Relaxed structures from a DFT study of RuCpEt(CO)2 adsorbed on bare β-Mo2N(001)

They can include metastable forms and reference structures, such as a clean host or a free molecule. Learned potentials proposed many of the starting structures, and made any amorphous part.

A slab (C9H10Mo64N32O2Ru), relaxed in r2SCAN+rVV10 with the first 48 atoms held:
118
Lattice="12.0144 0 0 0 12.0144 0 0 0 27" pbc="T T F"
Mo 3.004 0 5
Mo 9.011 0 5
Mo 0 3.004 5
Mo 6.007 3.004 5
Mo 3.004 6.007 5
Mo 9.011 6.007 5
Mo 0 9.011 5
Mo 6.007 9.011 5
N 4.505 1.502 5.111
N 10.513 1.502 5.111
N 1.502 4.505 5.111
N 7.509 4.505 5.111
N 4.505 7.509 5.111
N 10.513 7.509 5.111
N 1.502 10.513 5.111
N 7.509 10.513 5.111
Mo 0 0 5.221
Mo 6.007 0 5.221
Mo 3.004 3.004 5.221
Mo 9.011 3.004 5.221
Mo 0 6.007 5.221
Mo 6.007 6.007 5.221
Mo 3.004 9.011 5.221
Mo 9.011 9.011 5.221
Mo 1.502 1.502 6.975
Mo 7.509 1.502 6.975
Mo 4.505 4.505 6.975
Mo 10.513 4.505 6.975
Mo 1.502 7.509 6.975
Mo 7.509 7.509 6.975
Mo 4.505 10.513 6.975
Mo 10.513 10.513 6.975
N 3.004 0 7.085
N 9.011 0 7.085
N 0 3.004 7.085
N 6.007 3.004 7.085
N 3.004 6.007 7.085
N 9.011 6.007 7.085
N 0 9.011 7.085
N 6.007 9.011 7.085
Mo 4.505 1.502 7.196
Mo 10.513 1.502 7.196
Mo 1.502 4.505 7.196
Mo 7.509 4.505 7.196
Mo 4.505 7.509 7.196
Mo 10.513 7.509 7.196
Mo 1.502 10.513 7.196
Mo 7.509 10.513 7.196
N 1.502 7.502 9.038
Mo 12.007 12.012 9.039
N 1.502 1.482 9.057
N 7.519 1.519 9.078
N 4.491 4.502 9.089
N 10.529 4.528 9.067
N 7.515 7.507 9.058
Mo 3.021 8.969 9.063
Mo 9.024 9.015 9.09
N 4.514 10.515 9.05
N 10.525 10.512 9.057
Mo 5.997 0.009 9.178
Mo 2.966 2.977 9.211
Mo 9.022 3.03 9.193
Mo 0.016 6.036 9.243
Mo 6.011 5.996 9.166
Mo 3.077 0.075 9.262
Mo 0.017 3.012 9.276
Mo 6.009 3.01 9.305
Mo 3.005 6.031 9.313
Mo 8.995 5.99 9.301
Mo 5.998 8.999 9.278
Mo 11.975 8.959 9.3
Mo 8.961 11.993 9.272
Mo 4.543 7.502 10.931
Mo 7.477 10.527 10.928
Mo 4.52 1.498 10.966
Mo 1.444 4.481 11.033
Mo 7.506 4.519 10.969
Mo 7.437 7.439 11.037
Mo 4.506 10.583 11.027
N 0.049 0.042 11.139
Mo 7.474 1.456 11.056
Mo 10.598 1.53 11.11
Mo 10.518 4.352 11.098
Mo 4.534 4.545 11.068
Mo 10.513 7.529 11.06
Mo 1.476 7.615 11.123
N 3.147 8.97 11.145
Mo 10.373 10.402 11.124
Mo 1.566 10.508 11.068
Mo 1.526 1.71 11.174
N 8.821 8.971 11.187
N 8.879 2.991 11.335
N 11.996 6.008 11.346
N 5.994 -0.001 11.393
N 3.155 3.052 11.375
N 5.998 5.982 11.405
C 11.291 2.975 12.821
C 10.741 9.336 12.835
C 1.249 9.477 12.808
C 0.754 3.017 12.854
Ru 11.939 10.918 13.047
H 1.28 3.976 13.118
H 10.7 3.878 13.158
O 10.553 8.184 13.221
O 1.464 8.32 13.211
C 10.883 1.706 13.414
C 1.227 1.778 13.461
C 0.056 1.01 13.928
H 9.912 1.57 13.875
H 2.18 1.703 13.97
H 0.05 0.717 14.974
H 0.068 9.178 15.122
C 11.894 10.249 15.067
H 9.755 10.014 15.334
H 0.725 10.762 15.54
H 10.315 11.65 15.662
C 10.581 10.593 15.751
H 10.629 10.366 16.823

A slab (C9H10Mo64N32O2Ru), relaxed in r2SCAN+rVV10 with the first 48 atoms held:
118
Lattice="12.0144 0 0 0 12.0144 0 0 0 27" pbc="T T F"
Mo 3.004 0 5
Mo 9.011 0 5
Mo 0 3.004 5
Mo 6.007 3.004 5
Mo 3.004 6.007 5
Mo 9.011 6.007 5
Mo 0 9.011 5
Mo 6.007 9.011 5
N 4.505 1.502 5.111
N 10.513 1.502 5.111
N 1.502 4.505 5.111
N 7.509 4.505 5.111
N 4.505 7.509 5.111
N 10.513 7.509 5.111
N 1.502 10.513 5.111
N 7.509 10.513 5.111
Mo 0 0 5.221
Mo 6.007 0 5.221
Mo 3.004 3.004 5.221
Mo 9.011 3.004 5.221
Mo 0 6.007 5.221
Mo 6.007 6.007 5.221
Mo 3.004 9.011 5.221
Mo 9.011 9.011 5.221
Mo 1.502 1.502 6.975
Mo 7.509 1.502 6.975
Mo 4.505 4.505 6.975
Mo 10.513 4.505 6.975
Mo 1.502 7.509 6.975
Mo 7.509 7.509 6.975
Mo 4.505 10.513 6.975
Mo 10.513 10.513 6.975
N 3.004 0 7.085
N 9.011 0 7.085
N 0 3.004 7.085
N 6.007 3.004 7.085
N 3.004 6.007 7.085
N 9.011 6.007 7.085
N 0 9.011 7.085
N 6.007 9.011 7.085
Mo 4.505 1.502 7.196
Mo 10.513 1.502 7.196
Mo 1.502 4.505 7.196
Mo 7.509 4.505 7.196
Mo 4.505 7.509 7.196
Mo 10.513 7.509 7.196
Mo 1.502 10.513 7.196
Mo 7.509 10.513 7.196
Mo 0.027 0.03 9.04
N 1.518 1.497 9.041
N 10.517 4.509 9.047
N 10.508 10.517 9.034
N 7.529 1.528 9.098
N 4.494 4.506 9.073
Mo 11.989 5.999 9.12
N 1.507 7.489 9.09
N 7.499 7.505 9.076
Mo 8.972 9.004 9.143
N 4.507 10.509 9.081
Mo 6.037 0.01 9.192
Mo 2.988 2.995 9.193
Mo 9.027 3.026 9.21
Mo 0.075 3.054 9.247
Mo 5.99 6.02 9.161
Mo 0.007 8.997 9.228
Mo 2.986 8.981 9.217
Mo 8.959 11.953 9.24
Mo 3.083 0.082 9.254
Mo 6.032 3.02 9.295
Mo 8.97 5.945 9.292
Mo 3.048 6.063 9.301
Mo 5.955 8.979 9.306
Mo 4.539 1.511 10.958
Mo 1.464 4.501 10.986
Mo 7.497 4.51 10.991
Mo 4.496 7.523 10.991
Mo 10.596 7.531 10.996
Mo 10.373 10.317 11.04
Mo 1.393 10.536 11.049
Mo 7.528 10.583 10.998
N 0.189 0.186 11.111
Mo 7.49 1.329 11.111
Mo 1.592 1.756 11.149
Mo 10.53 4.31 11.081
Mo 4.591 4.571 11.053
Mo 7.532 7.449 11.051
Mo 1.461 7.692 11.11
Mo 4.429 10.547 11.054
N 0.007 5.979 11.199
Mo 10.612 1.499 11.262
N 8.851 3.003 11.337
N 3.21 3.106 11.346
N 8.932 8.914 11.343
N 6.015 6.064 11.399
N 3.038 9.034 11.411
N 5.902 11.967 11.366
C 9.537 11.84 12.232
C 11.947 9.679 12.349
O 0 8.355 12.612
O 8.273 11.944 12.644
C 0.834 3.125 12.795
C 11.373 2.996 12.862
H 1.314 4.141 12.989
Ru 11.339 11.555 13.117
H 10.776 3.91 13.157
C 1.417 1.989 13.473
C 11.09 1.831 13.733
H 2.421 1.98 13.874
C 0.337 1.236 14.095
H 10.19 1.772 14.329
H 9.983 8.874 14.36
H 8.674 10.06 14.354
C 9.58 9.748 14.879
C 10.598 10.873 14.932
H 0.493 0.727 15.04
H 11.508 10.534 15.454
H 10.199 11.726 15.499
H 9.282 9.427 15.884

A slab (C9H10Mo64N32O2Ru), relaxed in r2SCAN+rVV10 with the first 48 atoms held:
118
Lattice="12.0144 0 0 0 12.0144 0 0 0 27" pbc="T T F"
Mo 3.004 0 5
Mo 9.011 0 5
Mo 0 3.004 5
Mo 6.007 3.004 5
Mo 3.004 6.007 5
Mo 9.011 6.007 5
Mo 0 9.011 5
Mo 6.007 9.011 5
N 4.505 1.502 5.111
N 10.513 1.502 5.111
N 1.502 4.505 5.111
N 7.509 4.505 5.111
N 4.505 7.509 5.111
N 10.513 7.509 5.111
N 1.502 10.513 5.111
N 7.509 10.513 5.111
Mo 0 0 5.221
Mo 6.007 0 5.221
Mo 3.004 3.004 5.221
Mo 9.011 3.004 5.221
Mo 0 6.007 5.221
Mo 6.007 6.007 5.221
Mo 3.004 9.011 5.221
Mo 9.011 9.011 5.221
Mo 1.502 1.502 6.975
Mo 7.509 1.502 6.975
Mo 4.505 4.505 6.975
Mo 10.513 4.505 6.975
Mo 1.502 7.509 6.975
Mo 7.509 7.509 6.975
Mo 4.505 10.513 6.975
Mo 10.513 10.513 6.975
N 3.004 0 7.085
N 9.011 0 7.085
N 0 3.004 7.085
N 6.007 3.004 7.085
N 3.004 6.007 7.085
N 9.011 6.007 7.085
N 0 9.011 7.085
N 6.007 9.011 7.085
Mo 4.505 1.502 7.196
Mo 10.513 1.502 7.196
Mo 1.502 4.505 7.196
Mo 7.509 4.505 7.196
Mo 4.505 7.509 7.196
Mo 10.513 7.509 7.196
Mo 1.502 10.513 7.196
Mo 7.509 10.513 7.196
N 1.509 1.484 9.043
N 10.506 10.523 9.04
N 7.509 1.507 9.083
N 4.517 4.497 9.074
N 10.502 4.53 9.084
Mo 0.015 6.022 9.105
N 1.501 7.5 9.056
N 7.519 7.516 9.082
N 4.484 10.493 9.075
Mo 12.012 11.993 9.063
Mo 5.984 0.015 9.189
Mo 0.003 3.033 9.221
Mo 3.025 2.996 9.154
Mo 9.016 3.041 9.219
Mo 6.024 6.001 9.167
Mo 2.976 8.982 9.206
Mo 9.035 9.034 9.2
Mo 3.058 0.03 9.303
Mo 6.022 3.001 9.318
Mo 3.028 6.03 9.285
Mo 8.972 5.962 9.298
Mo 6 9.005 9.297
Mo 11.996 9.014 9.264
Mo 8.942 11.936 9.266
Mo 4.45 1.438 11.026
Mo 10.604 1.493 11.026
Mo 1.407 4.511 10.978
Mo 7.522 4.495 10.982
Mo 4.493 4.575 11.05
Mo 4.52 7.471 10.973
Mo 10.555 7.531 10.989
Mo 7.492 10.516 10.968
Mo 7.556 1.438 11.057
Mo 1.578 1.733 11.063
Mo 10.531 4.317 11.106
Mo 7.448 7.452 11.065
Mo 1.527 7.68 11.089
Mo 1.415 10.437 11.127
Mo 4.582 10.517 11.055
N 11.995 6.036 11.181
Mo 10.465 10.281 11.162
N 11.952 11.882 11.153
N 3.063 3.14 11.313
N 6.036 0.015 11.371
N 8.947 2.957 11.408
N 6.014 5.968 11.4
N 8.83 8.943 11.353
N 3.164 9.017 11.354
C 11.913 2.328 12.381
O 11.925 3.635 12.654
C 2.572 0.857 12.833
C 11.229 8.909 12.79
C 0.688 9.013 12.84
H 10.732 7.901 12.989
Ru 0.771 0.481 13.146
O 3.769 0.889 13.113
H 1.273 8.097 13.153
C 10.671 10.065 13.467
C 1.005 10.184 13.689
H 9.679 10.07 13.9
C 11.776 10.783 14.112
H 1.923 10.22 14.259
H 1.417 2.3 14.971
C 1.039 1.281 15.085
H 11.64 11.182 15.111
H 0.018 1.365 15.48
H 2.943 0.404 15.639
C 1.927 0.491 16.031
H 1.553 11.493 16.209
H 1.998 0.976 17.011

A slab (C9H10Mo64N32O2Ru), relaxed in r2SCAN+rVV10 with the first 48 atoms held:
118
Lattice="12.0144 0 0 0 12.0144 0 0 0 27" pbc="T T F"
Mo 3.004 0 5
Mo 9.011 0 5
Mo 0 3.004 5
Mo 6.007 3.004 5
Mo 3.004 6.007 5
Mo 9.011 6.007 5
Mo 0 9.011 5
Mo 6.007 9.011 5
N 4.505 1.502 5.111
N 10.513 1.502 5.111
N 1.502 4.505 5.111
N 7.509 4.505 5.111
N 4.505 7.509 5.111
N 10.513 7.509 5.111
N 1.502 10.513 5.111
N 7.509 10.513 5.111
Mo 0 0 5.221
Mo 6.007 0 5.221
Mo 3.004 3.004 5.221
Mo 9.011 3.004 5.221
Mo 0 6.007 5.221
Mo 6.007 6.007 5.221
Mo 3.004 9.011 5.221
Mo 9.011 9.011 5.221
Mo 1.502 1.502 6.975
Mo 7.509 1.502 6.975
Mo 4.505 4.505 6.975
Mo 10.513 4.505 6.975
Mo 1.502 7.509 6.975
Mo 7.509 7.509 6.975
Mo 4.505 10.513 6.975
Mo 10.513 10.513 6.975
N 3.004 0 7.085
N 9.011 0 7.085
N 0 3.004 7.085
N 6.007 3.004 7.085
N 3.004 6.007 7.085
N 9.011 6.007 7.085
N 0 9.011 7.085
N 6.007 9.011 7.085
Mo 4.505 1.502 7.196
Mo 10.513 1.502 7.196
Mo 1.502 4.505 7.196
Mo 7.509 4.505 7.196
Mo 4.505 7.509 7.196
Mo 10.513 7.509 7.196
Mo 1.502 10.513 7.196
Mo 7.509 10.513 7.196
N 1.519 1.514 9.044
Mo 3.015 3.007 8.972
N 7.531 1.507 9.091
Mo 9.037 3.028 9.053
N 4.508 4.509 9.094
N 10.523 4.521 9.055
N 1.49 7.52 9.074
N 7.498 7.504 9.088
N 4.513 10.525 9.093
N 10.527 10.517 9.082
Mo 0.036 0.012 9.196
Mo 6.015 0.021 9.217
Mo 6.074 3.069 9.245
Mo 5.974 5.988 9.235
Mo 11.975 6.028 9.184
Mo 2.997 9.021 9.182
Mo 9.006 9.003 9.171
Mo 0.01 2.966 9.296
Mo 9.044 6.04 9.289
Mo 3.015 6.056 9.289
Mo 0 9.015 9.304
Mo 6.01 9.02 9.317
Mo 2.946 11.972 9.292
Mo 9.001 12.005 9.298
Mo 10.524 1.516 10.942
Mo 1.509 4.554 10.902
N 2.894 3.095 11
Mo 7.521 4.385 10.989
Mo 10.616 4.537 11.042
Mo 4.493 7.513 10.987
Mo 10.495 7.519 10.971
Mo 1.5 10.484 10.968
Mo 7.516 10.495 10.981
Mo 1.447 1.329 11.107
Mo 7.35 1.443 11.094
N 9.107 2.99 11.125
Mo 1.534 7.474 11.054
Mo 7.523 7.48 11.07
Mo 4.485 10.493 11.078
Mo 10.459 10.499 11.062
Mo 4.381 1.607 11.208
Mo 4.673 4.45 11.161
N 0.005 6.064 11.395
N 6.024 6.07 11.416
N 2.984 9.005 11.386
N 8.997 8.987 11.387
N 5.977 11.907 11.384
N 11.95 11.926 11.375
C 5.672 2.976 12.361
O 7.001 2.946 12.552
C 3.131 1.475 12.987
O 1.933 1.177 13.192
H 3.764 5.769 13.598
H 6.261 0.804 13.698
Ru 4.336 2.702 13.785
H 1.652 4.136 13.973
C 3.732 4.917 14.262
C 5.685 1.223 14.526
C 2.6 4.088 14.496
H 4.355 11.529 14.611
H 6.395 1.76 15.163
C 4.768 4.497 15.156
H 5.757 4.922 15.227
C 4.997 0.099 15.278
C 2.911 3.187 15.55
H 5.728 11.425 15.721
H 2.255 2.429 15.95
C 4.251 3.434 15.945
H 4.36 0.463 16.089
H 4.791 2.901 16.712

A slab (C9H10Mo64N32O2Ru), relaxed in rev-vdW-DF2 with the first 48 atoms held:
118
Lattice="12.0456 0 0 0 12.0456 0 0 0 27.0702" pbc="T T F"
Mo 3.012 0 5.013
Mo 9.034 0 5.013
Mo 0 3.012 5.013
Mo 6.023 3.012 5.013
Mo 3.012 6.023 5.013
Mo 9.034 6.023 5.013
Mo 0 9.034 5.013
Mo 6.023 9.034 5.013
N 4.517 1.506 5.124
N 10.54 1.506 5.124
N 1.506 4.517 5.124
N 7.529 4.517 5.124
N 4.517 7.529 5.124
N 10.54 7.529 5.124
N 1.506 10.54 5.124
N 7.529 10.54 5.124
Mo 0 0 5.235
Mo 6.023 0 5.235
Mo 3.012 3.012 5.235
Mo 9.034 3.012 5.235
Mo 0 6.023 5.235
Mo 6.023 6.023 5.235
Mo 3.012 9.034 5.235
Mo 9.034 9.034 5.235
Mo 1.506 1.506 6.993
Mo 7.529 1.506 6.993
Mo 4.517 4.517 6.993
Mo 10.54 4.517 6.993
Mo 1.506 7.529 6.993
Mo 7.529 7.529 6.993
Mo 4.517 10.54 6.993
Mo 10.54 10.54 6.993
N 3.012 0 7.103
N 9.034 0 7.103
N 0 3.012 7.103
N 6.023 3.012 7.103
N 3.012 6.023 7.103
N 9.034 6.023 7.103
N 0 9.034 7.103
N 6.023 9.034 7.103
Mo 4.517 1.506 7.215
Mo 10.54 1.506 7.215
Mo 1.506 4.517 7.215
Mo 7.529 4.517 7.215
Mo 4.517 7.529 7.215
Mo 10.54 7.529 7.215
Mo 1.506 10.54 7.215
Mo 7.529 10.54 7.215
Mo 12.04 0.002 9.112
N 1.508 1.49 9.072
N 7.535 1.521 9.102
N 4.503 4.514 9.112
N 10.554 4.534 9.091
N 1.503 7.522 9.066
N 7.532 7.522 9.085
Mo 3.028 8.997 9.1
Mo 9.042 9.035 9.116
N 4.526 10.544 9.077
N 10.549 10.54 9.077
Mo 6.016 0.009 9.199
Mo 2.976 2.988 9.227
Mo 9.045 3.031 9.213
Mo 6.024 6.01 9.191
Mo 3.074 0.066 9.282
Mo 0.017 3.019 9.294
Mo 6.025 3.018 9.324
Mo 0.01 6.044 9.267
Mo 3.011 6.045 9.329
Mo 9.024 6.011 9.319
Mo 6.016 9.025 9.3
Mo 12.011 8.99 9.318
Mo 8.995 12.031 9.287
Mo 4.535 1.503 11.004
Mo 7.524 4.531 11.01
Mo 4.551 7.52 10.973
Mo 7.498 10.555 10.967
Mo 7.495 1.462 11.087
Mo 10.612 1.546 11.149
Mo 10.559 4.389 11.128
Mo 1.457 4.487 11.072
Mo 4.548 4.559 11.1
Mo 7.462 7.464 11.071
Mo 10.537 7.556 11.094
Mo 10.413 10.442 11.148
Mo 1.572 10.527 11.1
Mo 4.529 10.604 11.062
N 0.037 0.037 11.215
Mo 1.514 1.685 11.195
Mo 1.492 7.628 11.157
N 3.151 9.003 11.187
N 8.858 9.004 11.211
N 8.916 3.009 11.35
N 6.014 0.001 11.413
N 3.147 3.047 11.378
N 6.016 6.004 11.424
N 12.037 6.032 11.372
C 11.32 3.001 12.85
C 0.756 3.029 12.874
C 10.773 9.367 12.875
C 1.248 9.488 12.855
H 1.299 3.991 13.142
Ru 11.978 10.942 13.104
H 10.736 3.918 13.192
O 10.572 8.206 13.256
O 1.468 8.323 13.254
C 10.903 1.739 13.464
C 1.219 1.795 13.507
H 9.924 1.608 13.928
C 0.044 1.044 13.979
H 2.186 1.707 14.002
H 0.04 0.718 15.024
C 11.922 10.276 15.136
H 0.071 9.197 15.193
H 9.77 10.042 15.395
H 0.728 10.795 15.612
H 10.339 11.683 15.748
C 10.605 10.616 15.823
H 10.65 10.373 16.9

A slab (C9H10Mo64N32O2Ru), relaxed in vdW-DF2 with the first 48 atoms held:
118
Lattice="12.3616 0 0 0 12.3616 0 0 0 27.7803" pbc="T T F"
Mo 3.091 0 5.144
Mo 9.271 0 5.144
Mo 0 3.091 5.144
Mo 6.181 3.091 5.144
Mo 3.091 6.181 5.144
Mo 9.271 6.181 5.144
Mo 0 9.271 5.144
Mo 6.181 9.271 5.144
N 4.635 1.545 5.259
N 10.817 1.545 5.259
N 1.545 4.635 5.259
N 7.726 4.635 5.259
N 4.635 7.726 5.259
N 10.817 7.726 5.259
N 1.545 10.817 5.259
N 7.726 10.817 5.259
Mo 0 0 5.372
Mo 6.181 0 5.372
Mo 3.091 3.091 5.372
Mo 9.271 3.091 5.372
Mo 0 6.181 5.372
Mo 6.181 6.181 5.372
Mo 3.091 9.271 5.372
Mo 9.271 9.271 5.372
Mo 1.545 1.545 7.177
Mo 7.726 1.545 7.177
Mo 4.635 4.635 7.177
Mo 10.817 4.635 7.177
Mo 1.545 7.726 7.177
Mo 7.726 7.726 7.177
Mo 4.635 10.817 7.177
Mo 10.817 10.817 7.177
N 3.091 0 7.29
N 9.271 0 7.29
N 0 3.091 7.29
N 6.181 3.091 7.29
N 3.091 6.181 7.29
N 9.271 6.181 7.29
N 0 9.271 7.29
N 6.181 9.271 7.29
Mo 4.635 1.545 7.404
Mo 10.817 1.545 7.404
Mo 1.545 4.635 7.404
Mo 7.726 4.635 7.404
Mo 4.635 7.726 7.404
Mo 10.817 7.726 7.404
Mo 1.545 10.817 7.404
Mo 7.726 10.817 7.404
N 1.544 1.522 9.348
N 10.838 4.663 9.345
N 1.544 7.721 9.291
N 7.735 7.73 9.334
Mo 3.105 9.227 9.332
N 4.637 10.82 9.327
N 10.838 10.822 9.345
Mo 6.17 0.007 9.444
N 7.74 1.562 9.361
N 4.623 4.632 9.365
Mo 6.185 6.163 9.433
Mo 9.286 9.28 9.368
Mo 3.058 3.069 9.476
Mo 9.298 3.104 9.473
Mo 0.031 6.213 9.485
Mo 12.349 12.35 9.452
Mo 3.158 0.09 9.568
Mo -0.001 3.081 9.585
Mo 6.182 3.095 9.606
Mo 3.101 6.213 9.604
Mo 9.248 6.157 9.596
Mo 12.319 9.224 9.613
Mo 6.168 9.261 9.572
Mo 9.241 12.352 9.591
Mo 4.655 1.549 11.305
Mo 1.491 4.639 11.336
Mo 7.726 4.645 11.301
Mo 4.683 7.728 11.269
Mo 7.69 10.834 11.265
Mo 7.679 1.49 11.4
Mo 10.902 1.575 11.436
Mo 10.768 4.459 11.426
Mo 4.66 4.692 11.403
Mo 7.637 7.642 11.372
Mo 10.82 7.716 11.371
Mo 1.538 7.829 11.435
Mo 1.642 10.793 11.432
Mo 4.645 10.915 11.367
Mo 1.571 1.772 11.5
N 3.264 9.231 11.46
N 9.048 9.215 11.512
Mo 10.628 10.668 11.48
N 0.058 0.022 11.613
N 12.338 6.176 11.625
N 6.167 0.003 11.731
N 9.133 3.046 11.671
N 3.236 3.149 11.679
N 6.173 6.141 11.732
C 1.302 9.67 13.226
C 0.752 3.232 13.343
C 11.635 3.192 13.335
C 11.02 9.555 13.266
H 1.29 4.19 13.502
Ru 12.285 11.067 13.528
H 11.054 4.114 13.572
O 10.837 8.375 13.597
O 1.54 8.501 13.593
C 1.213 2.048 14.035
C 11.247 1.973 14.026
H 10.248 1.748 14.37
H 2.217 1.892 14.402
C 0.064 1.329 14.487
H 0.092 0.549 15.232
C 12.257 10.39 15.6
H 0.093 9.321 15.659
H 10.112 10.158 15.941
H 0.755 10.913 16.038
H 10.682 11.803 16.227
C 10.95 10.745 16.324
H 11.033 10.537 17.399
